Relaxed point defects in V3Si2Ge4 (C222)

Each is one defect in a periodic cell, named by the atoms that it adds and removes. Nearby atoms may have rearranged, and its site needn't be the most stable one. Unless it was free, the lattice is the bulk crystal's, which may come from another functional.

One interstitial H atom (Ge12HSi6V9, net moment 3.6 μB), relaxed in r2SCAN with the lattice free:
28
Lattice="0.0077 0.0118 6.5128 7.0435 -4.084 0.0009 14.0975 0.0181 0.0171" pbc="T T T"
Ge 8.168 -3.448 1.068
Ge 12.958 -3.388 1.118
Ge 17.647 -3.351 1.135
V 5.928 -2.036 1.138
V 15.321 -2.015 1.144
Ge 3.607 -0.678 1.103
Ge 8.283 -0.674 1.107
Ge 12.966 -0.687 1.137
V 10.633 -2.017 1.176
H 9.48 -2.552 2.388
V 14.159 -4.064 3.274
V 18.837 -4.062 3.288
Si 7.089 -2.732 3.277
Si 11.858 -2.735 3.295
Si 16.502 -2.658 3.279
Si 4.759 -1.332 3.268
Si 14.141 -1.325 3.28
Si 9.445 -1.117 3.342
V 2.401 -0.018 3.255
Ge 5.94 -3.376 5.418
Ge 10.636 -3.363 5.412
Ge 15.344 -3.358 5.434
V 3.581 -2.021 5.4
V 8.282 -2.019 5.402
V 12.984 -2.018 5.417
Ge 1.216 -0.69 5.395
Ge 5.914 -0.673 5.419
Ge 10.641 -0.669 5.468
